Relaxed crystal structures

CoNi2Si6 (P-3m1), relaxed in r2SCAN:
{"group": "P-3m1", "cell": {"a": 3.78, "c": 9.244}, "sites": [["Co", "1a", 0, 0, 0], ["Ni", "2d", "1/3", "2/3", 0.6657], ["Si", "2c", 0, 0, 0.2448], ["Si", "2d", "1/3", "2/3", 0.9216], ["Si", "2d", "1/3", "2/3", 0.4151]]}

CoNi2Si6 (Immm), relaxed in r2SCAN:
{"group": "Immm", "cell": {"a": 3.783, "b": 11.313, "c": 5.342}, "sites": [["Co", "2a", 0, 0, 0], ["Ni", "4g", 0, 0.3327, 0], ["Si", "4j", 0.5, 0, 0.2461], ["Si", "8l", 0, 0.1651, 0.2492]]}

CoSi4 (P-3m1), relaxed in r2SCAN:
{"group": "P-3m1", "cell": {"a": 3.78, "c": 12.102}, "sites": [["Co", "2d", "1/3", "2/3", 0.3698], ["Si", "2c", 0, 0, 0.0989], ["Si", "2d", "1/3", "2/3", 0.1774], ["Si", "2c", 0, 0, 0.3256], ["Si", "2d", "1/3", "2/3", 0.5615]]}

CoSi4 (R-3m), relaxed in r2SCAN:
{"group": "R-3m", "cell": {"a": 3.794, "c": 36.104}, "sites": [["Co", "6c", 0, 0, 0.2104], ["Si", "6c", 0, 0, 0.0324], ["Si", "6c", 0, 0, 0.2755], ["Si", "6c", 0, 0, 0.4421], ["Si", "6c", 0, 0, 0.1461]]}

Co2Si5 (P-3m1), relaxed in r2SCAN:
{"group": "P-3m1", "cell": {"a": 3.763, "c": 30.576}, "sites": [["Co", "2d", "1/3", "2/3", 0.1454], ["Co", "2d", "1/3", "2/3", 0.7512], ["Co", "2c", 0, 0, 0.3498], ["Co", "2d", "1/3", "2/3", 0.4498], ["Si", "2c", 0, 0, 0.0387], ["Si", "2d", "1/3", "2/3", 0.0701], ["Si", "2c", 0, 0, 0.13], ["Si", "2d", "1/3", "2/3", 0.8247], ["Si", "2d", "1/3", "2/3", 0.2245], ["Si", "2c", 0, 0, 0.2749], ["Si", "2d", "1/3", "2/3", 0.6755], ["Si", "2d", "1/3", "2/3", 0.3745], ["Si", "2c", 0, 0, 0.425], ["Si", "2d", "1/3", "2/3", 0.5251]]}

Co3NiSi10 (P-3m1), relaxed in r2SCAN:
{"group": "P-3m1", "cell": {"a": 3.768, "c": 30.617}, "sites": [["Co", "2d", "1/3", "2/3", 0.1466], ["Ni", "2d", "1/3", "2/3", 0.7516], ["Co", "2c", 0, 0, 0.3492], ["Co", "2d", "1/3", "2/3", 0.4499], ["Si", "2c", 0, 0, 0.0394], ["Si", "2d", "1/3", "2/3", 0.0705], ["Si", "2c", 0, 0, 0.1282], ["Si", "2d", "1/3", "2/3", 0.827], ["Si", "2d", "1/3", "2/3", 0.2227], ["Si", "2c", 0, 0, 0.2759], ["Si", "2d", "1/3", "2/3", 0.6739], ["Si", "2d", "1/3", "2/3", 0.3752], ["Si", "2c", 0, 0, 0.425], ["Si", "2d", "1/3", "2/3", 0.5251]]}

Co9Ni2Si26 (P-3m1), relaxed in r2SCAN:
{"group": "P-3m1", "cell": {"a": 3.767, "c": 39.804}, "sites": [["Co", "2d", "1/3", "2/3", 0.1127], ["Ni", "2d", "1/3", "2/3", 0.8089], ["Co", "2c", 0, 0, 0.2686], ["Co", "2d", "1/3", "2/3", 0.346], ["Co", "2d", "1/3", "2/3", 0.5769], ["Co", "1b", 0, 0, 0.5], ["Si", "2c", 0, 0, 0.0302], ["Si", "2d", "1/3", "2/3", 0.0542], ["Si", "2c", 0, 0, 0.0987], ["Si", "2d", "1/3", "2/3", 0.8669], ["Si", "2d", "1/3", "2/3", 0.1713], ["Si", "2c", 0, 0, 0.2122], ["Si", "2d", "1/3", "2/3", 0.7492], ["Si", "2d", "1/3", "2/3", 0.2886], ["Si", "2c", 0, 0, 0.327], ["Si", "2d", "1/3", "2/3", 0.6347], ["Si", "2d", "1/3", "2/3", 0.4039], ["Si", "2c", 0, 0, 0.4422], ["Si", "2d", "1/3", "2/3", 0.5191]]}

Co10Ni3Si30 (R-3m), relaxed in r2SCAN:
{"group": "R-3m", "cell": {"a": 3.765, "c": 138.086}, "sites": [["Co", "6c", 0, 0, 0.3658], ["Ni", "6c", 0, 0, 0.2782], ["Co", "6c", 0, 0, 0.0775], ["Co", "6c", 0, 0, 0.4331], ["Co", "6c", 0, 0, 0.2113], ["Co", "6c", 0, 0, 0.1444], ["Ni", "3b", 0, 0, 0.5], ["Si", "6c", 0, 0, 0.0087], ["Si", "6c", 0, 0, 0.349], ["Si", "6c", 0, 0, 0.0284], ["Si", "6c", 0, 0, 0.2949], ["Si", "6c", 0, 0, 0.3827], ["Si", "6c", 0, 0, 0.0612], ["Si", "6c", 0, 0, 0.261], ["Si", "6c", 0, 0, 0.4166], ["Si", "6c", 0, 0, 0.0943], ["Si", "6c", 0, 0, 0.2279], ["Si", "6c", 0, 0, 0.4498], ["Si", "6c", 0, 0, 0.1277], ["Si", "6c", 0, 0, 0.1947], ["Si", "6c", 0, 0, 0.4829], ["Si", "6c", 0, 0, 0.1608]]}

Co10Ni3Si30 (R-3m), relaxed in r2SCAN:
{"group": "R-3m", "cell": {"a": 3.778, "c": 140.263}, "sites": [["Ni", "6c", 0, 0, 0.3696], ["Co", "6c", 0, 0, 0.0573], ["Co", "6c", 0, 0, 0.2541], ["Co", "6c", 0, 0, 0.4344], ["Co", "6c", 0, 0, 0.1229], ["Co", "6c", 0, 0, 0.1885], ["Ni", "3b", 0, 0, 0.5], ["Si", "6c", 0, 0, 0.0084], ["Si", "6c", 0, 0, 0.3192], ["Si", "6c", 0, 0, 0.3024], ["Si", "6c", 0, 0, 0.0409], ["Si", "6c", 0, 0, 0.3861], ["Si", "6c", 0, 0, 0.2703], ["Si", "6c", 0, 0, 0.0739], ["Si", "6c", 0, 0, 0.4181], ["Si", "6c", 0, 0, 0.2376], ["Si", "6c", 0, 0, 0.1065], ["Si", "6c", 0, 0, 0.4508], ["Si", "6c", 0, 0, 0.205], ["Si", "6c", 0, 0, 0.1392], ["Si", "6c", 0, 0, 0.4832], ["Si", "6c", 0, 0, 0.1724]]}
